Relaxed structures: Pm-3m BaNbO3(100) on Pnma IrSi(011)

7 cells of BaNbO3(100) on 3 of IrSi(011), with [021] along [11-1]; the film is strained by +2.7% and −2.8% in the plane and +0.2% along its normal. The learned potential PET-MAD placed the film on the substrate, for up to three pairs of terminations. DFT then relaxed up to 6 Å on each side of the interface, with the rest of the substrate held and the rest of the film rigid, and the same atoms of each slab alone.

The interface (21 Ba, 48 Ir, 21 Nb, 63 O and 48 Si atoms), relaxed in r2SCAN+rVV10:
201
Lattice="5.5291 7.0378 0 -11.0582 7.0378 0 0 0 35.84" pbc="T T F"
Si -4.554 4.537 6.567
Si 0.975 4.537 6.567
Si -9.27 8.051 6.563
Si -3.741 8.051 6.563
Si 1.788 8.051 6.563
Si -4.554 11.574 6.567
Ir -2.745 3.061 7.193
Ir -5.55 6.583 7.196
Ir -0.021 6.583 7.196
Ir -8.274 10.098 7.193
Ir -2.745 10.098 7.193
Ir -5.55 13.62 7.196
Ir 0.074 2.496 7.408
Ir -8.369 6.018 7.419
Ir -2.84 6.018 7.419
Ir 2.689 6.018 7.419
Ir -5.455 9.534 7.408
Ir 0.074 9.534 7.408
Si -6.577 4.549 8.072
Si -1.048 4.549 8.072
Si -7.247 8.07 8.067
Si -1.718 8.07 8.067
Si 3.811 8.07 8.067
Si -6.577 11.587 8.072
Si -3.796 2.49 9.214
Si 1.733 2.49 9.214
Si -4.504 6.008 9.219
Si 1.025 6.008 9.219
Si -3.796 9.528 9.214
Si -4.504 13.046 9.219
Ir 0.002 0.98 10.014
Ir -2.772 4.497 10.013
Ir 2.757 4.497 10.013
Ir -5.527 8.018 10.014
Ir 0.002 8.018 10.014
Ir -2.772 11.535 10.013
Ir -5.548 4.019 10.203
Ir -0.018 4.019 10.203
Ir -8.279 7.537 10.197
Ir -2.75 7.537 10.197
Ir 2.779 7.537 10.197
Ir -5.548 11.057 10.203
Si -1.775 2.514 11.023
Si -6.522 6.035 11.023
Si -0.993 6.035 11.023
Si 4.536 6.035 11.023
Si -7.304 9.552 11.023
Si -1.775 9.552 11.023
Si -3.814 3.905 12.052
Si 1.754 3.916 12.078
Si 1 7.431 12.075
Si -10.047 7.467 12.085
Si -4.521 7.485 12.08
Si -3.802 10.966 12.081
Ir -2.749 5.956 12.762
Ir 2.791 5.964 12.843
Ir -0.022 2.455 12.915
Ir -8.28 5.976 12.869
Ir -5.542 9.518 12.942
Ir -0.036 9.465 12.858
Ir -2.805 1.957 13.108
Ir 0.022 5.422 13.056
Ir -5.501 5.478 13.089
Ir -2.789 8.941 13.161
Ir -8.31 9.013 13.164
Ir -5.506 12.505 13.154
Si -1.763 4.005 13.801
Si -6.558 7.495 13.823
Si -1.735 11.004 13.8
Si -1.074 7.409 13.878
Si 4.481 7.499 13.855
Si -7.249 11.028 13.905
Si 1.711 5.427 14.945
Si -3.681 5.472 14.909
Si 0.933 8.845 14.945
Si 1.034 1.805 15.012
Si -3.837 12.306 15.002
Si -4.5 8.812 15.061
Ir -5.504 3.888 15.629
Ir -0.024 3.9 15.63
Ir -8.257 7.331 15.611
Ir 2.739 7.464 15.652
Ir -5.604 10.851 15.829
Ir -2.804 3.315 15.877
Ir -5.581 6.885 15.915
Ir -0.078 6.864 15.908
Ir -2.733 10.172 15.9
Ir -8.37 10.381 15.92
Ir -5.502 13.848 15.87
Si -7.3 5.253 16.452
Ir -2.917 7.098 16.469
Si -1.001 1.878 16.57
Si 3.664 5.49 16.573
Si -6.656 8.831 16.728
Si -0.962 8.844 16.781
Si -1.665 5.141 16.923
Nb -4.414 5.308 17.646
Nb 1.737 9.027 17.963
Nb 0.809 4.299 18.196
O -0.28 8.94 18.337
Nb -7.373 6.664 18.441
O -6.784 8.771 18.441
Nb -3.31 10.318 18.369
O -1.195 4.779 18.515
Nb -6.783 11.073 18.457
Nb -0.108 0.659 18.59
O 1.055 6.062 18.637
O -3.954 3.708 18.901
O -9.277 7.252 18.969
O 3.096 8.355 19.047
O -3.03 8.671 19.04
O -5.526 6.131 19.103
O 0.279 2.594 19.165
O 2.534 3.986 19.228
O -4.96 10.652 19.203
O -2.383 11.764 19.22
O -6.362 12.994 19.176
Ba -1.113 7.069 19.988
Ba -1.904 3.305 20.733
Ba -5.849 4.137 20.847
Ba 2.68 6.321 20.81
Ba -5.014 8.289 20.75
Ba -8.97 9.219 21.009
Ba -4.325 12.415 21.038
O -0.342 0.773 21.229
O -3.374 5.848 21.231
O -7.423 6.878 21.231
O 1.06 8.71 21.244
O 0.339 4.84 21.268
O -2.757 9.954 21.328
O -6.683 10.784 21.274
Nb -0.384 0.79 23.11
Nb 0.412 4.816 23.113
Nb -3.476 5.806 23.068
Nb -7.43 6.795 23.114
Nb 1.184 8.794 23.082
Nb -2.724 9.796 23.134
Nb -6.676 10.828 23.123
O 0.026 2.783 23.224
O -3.916 3.785 23.151
O 2.391 4.29 23.238
O -5.469 6.297 23.2
O -9.438 7.312 23.218
O 3.177 8.315 23.192
O -6.287 12.845 23.225
O -1.547 5.284 23.324
O 0.84 6.794 23.291
O -3.143 7.827 23.255
O -7.067 8.817 23.264
O -0.763 9.348 23.302
O -4.712 10.34 23.288
O -2.323 11.87 23.264
O -0.361 0.782 25.248
Ba -1.944 3.293 25.215
Ba -5.893 4.299 25.215
O 0.429 4.804 25.248
O -3.52 5.809 25.248
Ba 2.795 6.309 25.215
O -7.47 6.814 25.248
Ba -1.154 7.315 25.215
Ba -5.103 8.32 25.215
O 1.219 8.825 25.248
Ba -9.053 9.326 25.215
O -2.731 9.831 25.248
O -6.68 10.836 25.248
Ba -4.313 12.342 25.215
Nb -0.362 0.781 27.3
O 0.034 2.791 27.301
O -3.915 3.796 27.301
O 2.403 4.301 27.298
Nb 0.428 4.803 27.3
O -1.546 5.306 27.298
Nb -3.522 5.808 27.3
O -5.495 6.311 27.298
Nb -7.471 6.814 27.3
O 0.824 6.813 27.301
O -9.445 7.317 27.298
O -3.125 7.818 27.301
O 3.193 8.322 27.298
O -7.074 8.823 27.301
Nb 1.217 8.824 27.3
O -0.756 9.328 27.298
Nb -2.732 9.83 27.3
O -4.705 10.333 27.298
Nb -6.681 10.835 27.3
O -2.335 11.84 27.301
O -6.284 12.845 27.301
Ba -1.939 3.296 29.234
Ba -5.888 4.301 29.234
Ba 2.8 6.312 29.234
Ba -1.149 7.318 29.234
Ba -5.098 8.323 29.234
Ba -9.047 9.328 29.234
Ba -4.308 12.345 29.234
O -0.362 0.779 29.315
O 0.428 4.801 29.315
O -3.522 5.806 29.315
O -7.471 6.811 29.315
O 1.218 8.822 29.315
O -2.732 9.828 29.315
O -6.681 10.833 29.315

The strained slab of Pm-3m BaNbO3(100) alone (21 Ba, 21 Nb and 63 O atoms), relaxed in r2SCAN+rVV10:
105
Lattice="5.5291 7.0378 0 -11.0582 7.0378 0 0 0 24" pbc="T T F"
O 0.031 2.847 6.915
O -3.918 3.852 6.915
O 2.4 4.354 6.91
O -1.549 5.36 6.91
O -5.499 6.365 6.91
O 0.821 6.869 6.915
O -9.447 7.371 6.91
O -3.129 7.873 6.915
O 3.19 8.376 6.91
O -7.078 8.879 6.915
O -0.759 9.381 6.91
O -4.709 10.387 6.91
O -2.339 11.895 6.915
O -6.288 12.901 6.915
Nb -0.365 0.833 6.99
Nb 0.425 4.855 6.99
Nb -3.524 5.861 6.99
Nb -7.473 6.866 6.99
Nb 1.215 8.876 6.99
Nb -2.734 9.882 6.99
Nb -6.684 10.887 6.99
O -0.364 0.835 8.914
Ba -1.944 3.349 8.856
Ba -5.893 4.354 8.855
O 0.425 4.857 8.914
O -3.524 5.862 8.914
Ba 2.795 6.365 8.856
O -7.473 6.868 8.914
Ba -1.154 7.37 8.856
Ba -5.103 8.376 8.855
O 1.215 8.878 8.914
Ba -9.053 9.381 8.855
O -2.734 9.884 8.914
O -6.683 10.889 8.914
Ba -4.314 12.397 8.855
Nb -0.364 0.835 10.974
O 0.031 2.846 10.973
O -3.918 3.851 10.973
O 2.401 4.354 10.973
Nb 0.426 4.857 10.974
O -1.549 5.359 10.973
Nb -3.524 5.862 10.974
O -5.498 6.365 10.973
Nb -7.473 6.868 10.974
O 0.821 6.868 10.974
O -9.448 7.37 10.973
O -3.129 7.873 10.973
O 3.19 8.376 10.973
O -7.078 8.878 10.974
Nb 1.216 8.879 10.974
O -0.759 9.381 10.973
Nb -2.734 9.884 10.974
O -4.708 10.386 10.973
Nb -6.683 10.889 10.974
O -2.339 11.895 10.973
O -6.288 12.9 10.973
O -0.363 0.836 13.029
Ba -1.945 3.348 12.996
Ba -5.895 4.353 12.996
O 0.427 4.858 13.029
O -3.522 5.863 13.029
Ba 2.794 6.364 12.996
O -7.471 6.869 13.029
Ba -1.156 7.369 12.996
Ba -5.105 8.374 12.996
O 1.217 8.88 13.029
Ba -9.054 9.38 12.996
O -2.732 9.885 13.029
O -6.681 10.89 13.029
Ba -4.315 12.396 12.996
Nb -0.364 0.835 15.081
O 0.033 2.845 15.082
O -3.916 3.851 15.082
O 2.402 4.355 15.079
Nb 0.426 4.857 15.081
O -1.547 5.36 15.079
Nb -3.523 5.862 15.081
O -5.497 6.366 15.079
Nb -7.473 6.868 15.081
O 0.823 6.867 15.082
O -9.446 7.371 15.079
O -3.127 7.872 15.082
O 3.192 8.377 15.079
O -7.076 8.878 15.082
Nb 1.216 8.879 15.081
O -0.758 9.382 15.079
Nb -2.733 9.884 15.081
O -4.707 10.387 15.079
Nb -6.683 10.889 15.081
O -2.337 11.894 15.082
O -6.286 12.899 15.082
Ba -1.94 3.35 17.015
Ba -5.89 4.356 17.015
Ba 2.799 6.366 17.015
Ba -1.15 7.372 17.015
Ba -5.1 8.377 17.015
Ba -9.049 9.383 17.015
Ba -4.31 12.399 17.015
O -0.364 0.833 17.096
O 0.426 4.855 17.096
O -3.523 5.86 17.096
O -7.472 6.866 17.096
O 1.216 8.876 17.096
O -2.733 9.882 17.096
O -6.683 10.887 17.096

The interface (21 Ba, 48 Ir, 21 Nb, 63 O and 48 Si atoms), relaxed in r2SCAN+rVV10:
201
Lattice="5.5291 7.0378 0 -11.0582 7.0378 0 0 0 38.4" pbc="T T F"
Si -4.554 4.537 7.646
Si 0.975 4.537 7.646
Si -9.27 8.051 7.643
Si -3.741 8.051 7.643
Si 1.788 8.051 7.643
Si -4.554 11.574 7.646
Ir -2.745 3.061 8.272
Ir -5.55 6.583 8.276
Ir -0.021 6.583 8.276
Ir -8.274 10.098 8.272
Ir -2.745 10.098 8.272
Ir -5.55 13.62 8.276
Ir 0.074 2.496 8.488
Ir -8.369 6.018 8.498
Ir -2.84 6.018 8.498
Ir 2.689 6.018 8.498
Ir -5.455 9.534 8.488
Ir 0.074 9.534 8.488
Si -7.247 8.07 9.146
Si -1.718 8.07 9.146
Si 3.811 8.07 9.146
Si -6.577 4.549 9.152
Si -1.048 4.549 9.152
Si -6.577 11.587 9.152
Si -3.796 2.49 10.293
Si 1.733 2.49 10.293
Si -4.504 6.008 10.298
Si 1.025 6.008 10.298
Si -3.796 9.528 10.293
Si -4.504 13.046 10.298
Ir 0.002 0.98 11.093
Ir -2.772 4.497 11.092
Ir 2.757 4.497 11.092
Ir -5.527 8.018 11.093
Ir 0.002 8.018 11.093
Ir -2.772 11.535 11.092
Ir -5.548 4.019 11.283
Ir -0.018 4.019 11.283
Ir -8.279 7.537 11.276
Ir -2.75 7.537 11.276
Ir 2.779 7.537 11.276
Ir -5.548 11.057 11.283
Si -1.775 2.514 12.102
Si -6.522 6.035 12.103
Si -0.993 6.035 12.103
Si 4.536 6.035 12.103
Si -7.304 9.552 12.102
Si -1.775 9.552 12.102
Si -3.784 4.009 13.174
Si 1.754 4 13.174
Si -10.037 7.517 13.175
Si -4.53 7.528 13.187
Si 1.006 7.519 13.171
Si -3.768 11.038 13.187
Ir -0.007 2.527 13.976
Ir -8.274 6.032 13.986
Ir -2.759 6.055 13.99
Ir 2.774 6.052 13.977
Ir -0.016 9.548 13.951
Ir -5.539 9.566 14.008
Ir -2.781 2.032 14.199
Ir -5.52 5.521 14.222
Ir 0.01 5.534 14.209
Ir -8.3 9.049 14.211
Ir -2.776 9.061 14.217
Ir -5.514 12.582 14.209
Si -1.742 4.05 14.937
Si 4.511 7.572 14.936
Si -6.545 7.551 14.997
Si -1.03 7.567 14.957
Si -7.285 11.086 14.956
Si -1.727 11.066 15.021
Si 1.06 2.018 16.106
Si -3.857 5.549 16.129
Si 1.694 5.527 16.1
Si -4.45 9.057 16.131
Si 1 9.077 16.096
Si -3.784 12.59 16.12
Ir 2.791 7.579 16.778
Ir -5.575 11.103 16.808
Ir -0.046 4.029 16.859
Ir -8.249 7.604 16.913
Ir -2.717 7.562 16.872
Ir -2.817 3.51 16.984
Ir 2.717 3.548 17.047
Ir -5.584 4.058 16.965
Ir -11.023 7.023 17.002
Ir 0.022 7.021 17.022
Ir -5.499 7.063 17.094
Ir -2.802 10.575 17.096
Si -1.028 2.01 17.535
Si -1.768 5.517 17.536
Si -6.524 9.123 17.542
Si -7.316 5.59 17.642
Si 3.755 5.585 17.55
Si -0.982 9.051 17.628
Ba 1.449 5.885 19.933
Ba 1.145 1.684 19.973
Ba -3.132 2.893 20.175
Ba -5.338 11.747 20.163
Ba -2.392 7.004 20.395
Ba -6.185 7.73 20.479
Ba -1.473 10.872 20.477
O 4.01 7.398 20.623
O -7.748 10.295 20.647
O -0.809 4.458 20.653
O -4.619 5.363 20.696
O -8.627 6.307 20.671
O 0.088 8.395 20.668
O -3.898 9.37 20.688
Nb -0.707 4.329 22.5
Nb 4.026 7.363 22.453
Nb 0.102 8.34 22.547
Nb -7.829 10.405 22.5
O -1.12 2.35 22.607
O -5.052 3.341 22.634
O 1.26 3.848 22.575
Nb -4.638 5.327 22.581
O 3.641 5.347 22.599
O -6.637 5.843 22.616
Nb -8.637 6.366 22.558
O -0.318 6.369 22.634
O -10.592 6.863 22.618
O -4.268 7.363 22.634
O 2.055 7.864 22.631
O -8.216 8.353 22.609
O -1.897 8.875 22.613
Nb -3.885 9.39 22.582
O -3.482 11.378 22.643
O -2.687 4.85 22.674
O -5.847 9.873 22.652
Ba 0.852 1.843 24.59
Ba -3.056 2.815 24.613
O -0.699 4.346 24.637
O -4.67 5.358 24.648
Ba 1.669 5.849 24.593
O -8.617 6.356 24.637
Ba -2.276 6.849 24.629
O 4.027 7.364 24.642
Ba -6.258 7.876 24.631
O 0.077 8.374 24.639
O -3.868 9.369 24.645
O -7.834 10.38 24.63
Ba -1.499 10.878 24.638
Ba -5.481 11.91 24.613
O -1.108 2.336 26.685
O -5.058 3.342 26.685
O 1.261 3.845 26.685
Nb -0.714 4.347 26.678
O -2.688 4.85 26.685
Nb -4.663 5.353 26.678
O 3.631 5.352 26.685
O -6.638 5.856 26.685
Nb -8.613 6.358 26.678
O -0.318 6.358 26.685
O -10.587 6.861 26.685
O -4.268 7.363 26.685
Nb 4.025 7.364 26.678
O 2.051 7.866 26.685
O -8.217 8.369 26.685
Nb 0.076 8.369 26.678
O -1.898 8.872 26.685
Nb -3.873 9.374 26.678
O -5.848 9.877 26.685
Nb -7.823 10.38 26.678
O -3.478 11.385 26.685
O -0.714 4.345 28.742
O -4.664 5.351 28.742
O -8.613 6.356 28.742
O 4.025 7.362 28.742
O 0.076 8.367 28.742
O -3.874 9.372 28.742
O -7.823 10.378 28.742
Ba 0.861 1.835 28.783
Ba -3.088 2.84 28.783
Ba 1.651 5.856 28.783
Ba -2.298 6.862 28.783
Ba -6.248 7.867 28.783
Ba -1.509 10.883 28.783
Ba -5.458 11.889 28.783
O -1.112 2.334 30.745
O -5.061 3.34 30.745
Nb -0.718 4.352 30.679
Nb -4.667 5.357 30.679
O 3.627 5.351 30.745
Nb -8.616 6.362 30.679
O -0.322 6.356 30.745
O -4.271 7.361 30.745
Nb 4.022 7.368 30.679
O -8.221 8.367 30.745
Nb 0.072 8.373 30.679
Nb -3.877 9.379 30.679
Nb -7.826 10.384 30.679
O -3.482 11.383 30.745
O 1.258 3.845 30.751
O -2.692 4.85 30.751
O -6.641 5.856 30.751
O -10.59 6.861 30.751
O 2.048 7.867 30.751
O -1.902 8.872 30.751
O -5.851 9.877 30.751

The strained slab of Pm-3m BaNbO3(100) alone (21 Ba, 21 Nb and 63 O atoms), relaxed in r2SCAN+rVV10:
105
Lattice="5.5291 7.0378 0 -11.0582 7.0378 0 0 0 24" pbc="T T F"
O -0.714 4.352 6.947
O -4.665 5.36 6.947
O -8.613 6.365 6.947
O 4.024 7.37 6.947
O 0.076 8.374 6.947
O -3.873 9.378 6.947
O -7.823 10.385 6.947
Ba 0.866 1.841 6.959
Ba -3.082 2.845 6.959
Ba 1.654 5.863 6.959
Ba -2.296 6.87 6.959
Ba -6.244 7.874 6.959
Ba -1.504 10.89 6.959
Ba -5.454 11.895 6.959
O -1.109 2.343 8.918
O -5.058 3.348 8.917
O 1.26 3.851 8.922
Nb -0.714 4.354 8.914
O -2.689 4.856 8.921
Nb -4.664 5.359 8.914
O 3.63 5.359 8.917
O -6.638 5.862 8.922
Nb -8.613 6.365 8.914
O -0.319 6.364 8.917
O -10.588 6.867 8.922
O -4.269 7.37 8.918
Nb 4.025 7.37 8.915
O 2.05 7.873 8.922
O -8.218 8.375 8.918
Nb 0.076 8.375 8.914
O -1.899 8.878 8.922
Nb -3.874 9.381 8.915
O -5.848 9.883 8.922
Nb -7.823 10.386 8.914
O -3.479 11.391 8.916
Ba 0.865 1.841 11.016
Ba -3.084 2.846 11.016
O -0.715 4.354 10.957
O -4.664 5.359 10.957
Ba 1.655 5.862 11.016
O -8.613 6.364 10.957
Ba -2.294 6.867 11.016
O 4.025 7.37 10.957
Ba -6.244 7.873 11.016
O 0.075 8.375 10.957
O -3.874 9.381 10.957
O -7.823 10.386 10.957
Ba -1.504 10.889 11.016
Ba -5.454 11.894 11.016
O -1.109 2.343 13.029
O -5.058 3.348 13.029
O 1.26 3.851 13.029
Nb -0.714 4.354 13.022
O -2.689 4.857 13.029
Nb -4.664 5.359 13.022
O 3.63 5.359 13.029
O -6.638 5.862 13.029
Nb -8.613 6.365 13.022
O -0.319 6.364 13.029
O -10.588 6.867 13.029
O -4.268 7.37 13.029
Nb 4.025 7.37 13.022
O 2.05 7.873 13.029
O -8.218 8.375 13.029
Nb 0.075 8.376 13.022
O -1.899 8.878 13.029
Nb -3.874 9.381 13.022
O -5.848 9.884 13.029
Nb -7.823 10.386 13.022
O -3.478 11.392 13.029
Ba 0.86 1.841 15.127
Ba -3.089 2.846 15.127
O -0.715 4.352 15.086
O -4.664 5.357 15.086
Ba 1.65 5.863 15.127
O -8.614 6.363 15.086
Ba -2.299 6.868 15.127
O 4.024 7.368 15.086
Ba -6.248 7.874 15.127
O 0.075 8.374 15.086
O -3.874 9.379 15.086
O -7.824 10.384 15.086
Ba -1.509 10.89 15.127
Ba -5.459 11.895 15.127
Nb -0.718 4.358 17.023
Nb -4.667 5.364 17.023
Nb -8.617 6.369 17.023
Nb 4.021 7.374 17.023
Nb 0.072 8.38 17.023
Nb -3.877 9.385 17.023
Nb -7.827 10.391 17.023
O -1.113 2.341 17.089
O -5.062 3.346 17.089
O 1.257 3.852 17.095
O -2.692 4.857 17.095
O 3.627 5.357 17.089
O -6.642 5.862 17.095
O -0.323 6.363 17.089
O -10.591 6.868 17.095
O -4.272 7.368 17.089
O 2.047 7.873 17.095
O -8.221 8.373 17.089
O -1.902 8.879 17.095
O -5.852 9.884 17.095
O -3.482 11.39 17.089
